Relaxed structures: I-42d CdGeAs2(110) on P-421m BaS3(001)

3 cells of CdGeAs2(110) on 3 of BaS3(001), with [1-11] along [100]; the film is strained by +3.1% and −3.6% in the plane and +0.1% along its normal. The learned potential PET-MAD placed the film on the substrate, for up to three pairs of terminations. DFT then relaxed up to 6 Å on each side of the interface, with the rest of the substrate held and the rest of the film rigid, and the same atoms of each slab alone.

The interface (66 As, 30 Ba, 33 Cd, 33 Ge and 90 S atoms), relaxed in r2SCAN+rVV10:
252
Lattice="6.8689 0 0 0 20.6065 0 0 0 57.6" pbc="T T F"
S 5.651 2.229 6.944
S 5.651 9.098 6.944
S 5.651 15.967 6.944
S 1.2 4.654 6.957
S 1.2 11.523 6.957
S 1.2 18.392 6.957
S 6.857 3.438 8.121
S 6.857 10.306 8.121
S 6.857 17.175 8.121
Ba 6.864 0.014 8.811
Ba 3.431 3.442 8.809
Ba 6.864 6.883 8.811
Ba 3.431 10.311 8.809
Ba 6.864 13.752 8.811
Ba 3.431 17.18 8.809
S 3.437 0.001 9.681
S 3.437 6.87 9.681
S 3.437 13.739 9.681
S 2.197 1.24 10.783
S 4.675 5.627 10.779
S 2.197 8.108 10.783
S 4.675 12.496 10.779
S 2.197 14.977 10.783
S 4.675 19.365 10.779
S 5.623 2.189 11.045
S 1.236 4.675 11.042
S 5.623 9.058 11.045
S 1.236 11.544 11.042
S 5.623 15.927 11.045
S 1.236 18.413 11.042
S 6.867 3.432 12.16
S 6.867 10.301 12.16
S 6.867 17.169 12.16
Ba 0 0 13.02
Ba 3.434 3.434 13.02
Ba 0 6.869 13.02
Ba 3.434 10.303 13.02
Ba 0 13.738 13.02
Ba 3.434 17.172 13.02
S 3.434 0 13.884
S 3.434 6.869 13.884
S 3.434 13.738 13.884
S 2.204 1.231 15.007
S 4.665 5.638 15.007
S 2.204 8.1 15.007
S 4.665 12.507 15.007
S 2.204 14.969 15.007
S 4.665 19.376 15.007
S 5.638 2.204 15.198
S 1.231 4.665 15.198
S 5.638 9.072 15.198
S 1.231 11.534 15.198
S 5.638 15.941 15.198
S 1.231 18.403 15.198
S 0 3.434 16.321
S 0 10.303 16.321
S 0 17.172 16.321
Ba 0 0 17.184
Ba 3.434 3.434 17.184
Ba 0 6.869 17.184
Ba 3.434 10.303 17.184
Ba 0 13.738 17.184
Ba 3.434 17.172 17.184
S 3.434 0 18.048
S 3.434 6.869 18.048
S 3.434 13.738 18.048
S 2.204 1.231 19.171
S 4.665 5.638 19.171
S 2.204 8.1 19.171
S 4.665 12.507 19.171
S 2.204 14.969 19.171
S 4.665 19.376 19.171
S 5.638 2.204 19.361
S 1.231 4.665 19.361
S 5.638 9.072 19.361
S 1.231 11.534 19.361
S 5.638 15.941 19.361
S 1.231 18.403 19.361
S 0 3.434 20.484
S 0 10.303 20.484
S 0 17.172 20.484
Ba 0 0 21.348
Ba 3.434 3.434 21.348
Ba 0 6.869 21.348
Ba 3.434 10.303 21.348
Ba 0 13.738 21.348
Ba 3.434 17.172 21.348
S 3.423 6.92 22.132
S 3.366 13.754 22.234
S 3.481 20.559 22.181
S 2.126 8.162 23.159
S 2.336 1.257 23.347
S 4.673 5.723 23.313
S 2.125 14.99 23.349
S 4.723 19.314 23.271
S 1.345 4.734 23.424
S 4.562 12.48 23.373
S 5.71 2.208 23.649
S 5.576 9.068 23.576
S 5.609 15.872 23.553
S 1.149 11.551 23.658
S 1.198 18.427 23.772
S 0.134 3.525 24.586
S 6.767 10.305 24.74
S 6.838 17.047 24.747
Ba 6.826 6.903 25.499
Ba 3.25 10.107 25.495
Ba 3.583 3.835 25.61
Ba 3.475 17.178 25.606
Ba 6.57 13.631 25.66
Ba 0.575 0.388 25.8
S 3.265 7.023 26.136
S 4.195 20.388 26.234
S 2.872 13.631 26.377
S 5.554 19.129 27.136
S 6.095 4.487 27.326
S 4.218 12.421 27.4
S 3.535 1.316 27.513
S 2.067 7.984 27.542
S 1.966 15.101 27.572
As 0.339 11.872 28.62
As 2.241 18.632 28.695
As 4.511 5.21 28.83
Ge 5.39 7.554 28.821
As 5.23 15.247 29.026
As 0.303 1.304 29.166
Ge 0.55 14.173 29.32
Ge 2.505 0.302 29.388
Cd 2.723 11.267 29.361
Cd 4.665 17.855 29.384
As 3.173 8.532 29.492
Cd 0.168 3.881 29.646
As 6.305 8.285 31.022
Cd 6.508 10.909 30.994
Cd 4.206 3.943 31.148
Ge 4.119 14.464 31.104
Cd 1.7 17.755 31.108
Ge 6.146 0.581 31.231
As 3.856 1.33 31.16
Ge 1.707 7.538 31.243
As 1.8 15.127 31.159
As 1.752 5.056 31.316
As 6.153 18.751 31.344
As 4.123 12 31.392
As 0.413 1.609 33.158
As 2.832 8.519 33.182
As 5.096 15.359 33.165
Ge 0.624 4.06 33.289
Cd 5.234 7.485 33.28
Ge 2.916 10.988 33.284
Cd 0.61 14.307 33.347
Ge 5.15 17.798 33.325
Cd 2.788 0.547 33.411
As 5.208 4.85 33.417
As 0.607 11.684 33.377
As 2.851 18.533 33.395
As 1.775 4.865 35.273
As 4.065 11.734 35.273
As 6.354 18.603 35.273
Cd 6.356 0.628 35.414
Ge 4.04 4.063 35.416
Cd 1.777 7.497 35.414
Ge 6.329 10.931 35.416
Cd 4.066 14.366 35.414
Ge 1.75 17.8 35.416
As 3.939 1.597 35.52
As 6.229 8.466 35.52
As 1.65 15.335 35.52
As 5.086 5.029 37.399
As 0.507 11.897 37.399
As 2.797 18.766 37.399
Ge 2.896 0.624 37.502
Cd 0.635 4.063 37.507
Ge 5.185 7.493 37.502
Cd 2.925 10.932 37.507
Ge 0.606 14.362 37.502
Cd 5.214 17.801 37.507
As 0.631 1.431 37.644
As 2.921 8.3 37.644
As 5.211 15.169 37.644
As 4.065 1.43 39.492
As 6.354 8.299 39.492
As 1.775 15.168 39.492
Ge 6.329 0.628 39.634
Cd 4.066 4.063 39.632
Ge 1.75 7.497 39.634
Cd 6.356 10.932 39.632
Ge 4.04 14.366 39.634
Cd 1.777 17.8 39.632
As 1.65 5.032 39.738
As 3.939 11.9 39.738
As 6.229 18.769 39.738
As 0.507 1.594 41.617
As 2.797 8.463 41.617
As 5.086 15.332 41.617
Cd 2.925 0.629 41.725
Ge 0.606 4.058 41.72
Cd 5.214 7.497 41.725
Ge 2.896 10.927 41.72
Cd 0.635 14.366 41.725
Ge 5.185 17.796 41.72
As 5.211 4.866 41.862
As 0.631 11.734 41.862
As 2.921 18.603 41.862
As 1.775 4.865 43.71
As 4.065 11.734 43.71
As 6.354 18.603 43.71
Cd 6.356 0.628 43.85
Ge 4.04 4.063 43.852
Cd 1.777 7.497 43.85
Ge 6.329 10.931 43.852
Cd 4.066 14.366 43.85
Ge 1.75 17.8 43.852
As 3.939 1.597 43.956
As 6.229 8.466 43.956
As 1.65 15.335 43.956
Ge 2.879 0.632 45.924
Cd 0.65 4.032 45.925
As 5.097 5.032 45.858
Ge 5.169 7.501 45.924
Cd 2.939 10.9 45.925
As 0.518 11.9 45.858
Ge 0.59 14.37 45.924
Cd 5.229 17.769 45.925
As 2.808 18.769 45.858
As 0.597 1.399 46.079
As 2.887 8.268 46.079
As 5.177 15.137 46.079
As 4.05 1.447 47.893
As 6.34 8.316 47.893
As 1.761 15.185 47.893
Ge 6.3 0.583 48.095
Ge 1.72 7.452 48.095
Ge 4.01 14.321 48.095
Cd 4.16 4.087 48.18
As 1.695 4.981 48.172
Cd 6.449 10.956 48.18
As 3.985 11.85 48.172
Cd 1.87 17.825 48.18
As 6.274 18.719 48.172
Cd 2.61 0.316 49.738
Ge 0.127 3.902 49.668
Cd 4.899 7.185 49.738
Ge 2.417 10.771 49.668
Cd 0.32 14.054 49.738
Ge 4.706 17.64 49.668
As 0.277 1.523 50.187
As 2.566 8.392 50.187
As 4.856 15.261 50.187
As 5.079 4.757 50.635
As 0.5 11.626 50.635
As 2.79 18.495 50.635

The strained slab of I-42d CdGeAs2(110) alone (66 As, 33 Cd and 33 Ge atoms), relaxed in r2SCAN+rVV10:
132
Lattice="6.8689 0 0 0 20.6065 0 0 0 35.84" pbc="T T F"
As 4.949 5.007 6.898
As 0.37 11.876 6.897
As 2.659 18.745 6.897
As 0.446 1.234 7.372
As 2.736 8.103 7.371
As 5.025 14.971 7.371
Cd 0.23 3.854 7.816
Cd 2.52 10.723 7.816
Cd 4.809 17.591 7.816
Ge 2.597 0.249 7.856
Ge 4.887 7.118 7.856
Ge 0.308 13.987 7.856
Cd 4.123 4.182 9.325
Cd 6.413 11.05 9.324
Cd 1.834 17.919 9.325
As 3.995 1.499 9.357
As 6.284 8.368 9.357
As 1.705 15.237 9.357
Ge 6.259 0.648 9.484
Ge 1.68 7.517 9.484
Ge 3.97 14.386 9.484
As 1.672 5.061 9.636
As 3.962 11.93 9.636
As 6.252 18.798 9.636
As 0.469 1.62 11.467
As 2.758 8.489 11.467
As 5.048 15.358 11.467
Cd 2.876 0.626 11.612
Ge 0.61 4.074 11.594
Cd 5.165 7.495 11.611
Ge 2.9 10.944 11.594
Cd 0.586 14.364 11.611
Ge 5.189 17.812 11.594
As 5.191 4.853 11.684
As 0.612 11.721 11.683
As 2.902 18.59 11.684
As 1.767 4.891 13.562
As 4.057 11.759 13.562
As 6.346 18.628 13.562
Cd 6.348 0.654 13.703
Ge 4.032 4.088 13.705
Cd 1.769 7.523 13.703
Ge 6.321 10.957 13.705
Cd 4.059 14.392 13.703
Ge 1.742 17.826 13.705
As 3.932 1.623 13.809
As 6.221 8.492 13.809
As 1.642 15.361 13.809
As 5.078 5.054 15.688
As 0.499 11.923 15.688
As 2.789 18.792 15.688
Ge 2.888 0.65 15.791
Cd 0.627 4.089 15.796
Ge 5.178 7.519 15.791
Cd 2.917 10.958 15.796
Ge 0.598 14.387 15.791
Cd 5.206 17.826 15.796
As 0.624 1.457 15.932
As 2.913 8.326 15.932
As 5.203 15.195 15.932
As 4.057 1.456 17.78
As 6.346 8.325 17.78
As 1.767 15.194 17.78
Ge 6.321 0.654 17.923
Cd 4.059 4.088 17.921
Ge 1.742 7.523 17.923
Cd 6.348 10.957 17.921
Ge 4.032 14.392 17.923
Cd 1.769 17.826 17.921
As 1.642 5.057 18.027
As 3.932 11.926 18.027
As 6.221 18.795 18.027
As 0.499 1.62 19.906
As 2.789 8.489 19.906
As 5.078 15.357 19.906
Cd 2.917 0.654 20.014
Ge 0.598 4.084 20.009
Cd 5.206 7.523 20.014
Ge 2.888 10.953 20.009
Cd 0.627 14.392 20.014
Ge 5.178 17.822 20.009
As 5.203 4.891 20.151
As 0.624 11.76 20.151
As 2.913 18.629 20.151
As 1.767 4.891 21.999
As 4.057 11.759 21.999
As 6.346 18.628 21.999
Cd 6.348 0.654 22.139
Ge 4.032 4.088 22.141
Cd 1.769 7.523 22.139
Ge 6.321 10.957 22.141
Cd 4.059 14.392 22.139
Ge 1.742 17.826 22.141
As 3.932 1.623 22.245
As 6.221 8.492 22.245
As 1.642 15.361 22.245
As 5.089 5.057 24.147
As 0.51 11.926 24.147
As 2.8 18.795 24.147
Ge 2.871 0.658 24.213
Cd 0.642 4.057 24.214
Ge 5.161 7.527 24.213
Cd 2.932 10.926 24.214
Ge 0.582 14.395 24.213
Cd 5.221 17.795 24.214
As 0.59 1.425 24.368
As 2.879 8.294 24.368
As 5.169 15.163 24.368
As 4.042 1.473 26.182
As 6.332 8.342 26.182
As 1.753 15.211 26.182
Ge 6.292 0.609 26.384
Ge 1.712 7.478 26.384
Ge 4.002 14.347 26.384
Cd 4.152 4.113 26.469
As 1.687 5.007 26.461
Cd 6.441 10.982 26.469
As 3.977 11.876 26.461
Cd 1.862 17.85 26.469
As 6.266 18.745 26.461
Cd 2.602 0.342 28.027
Ge 0.119 3.928 27.956
Cd 4.891 7.211 28.027
Ge 2.409 10.797 27.956
Cd 0.312 14.08 28.027
Ge 4.698 17.666 27.956
As 0.269 1.549 28.476
As 2.558 8.418 28.476
As 4.848 15.287 28.476
As 5.072 4.783 28.924
As 0.492 11.652 28.924
As 2.782 18.521 28.924
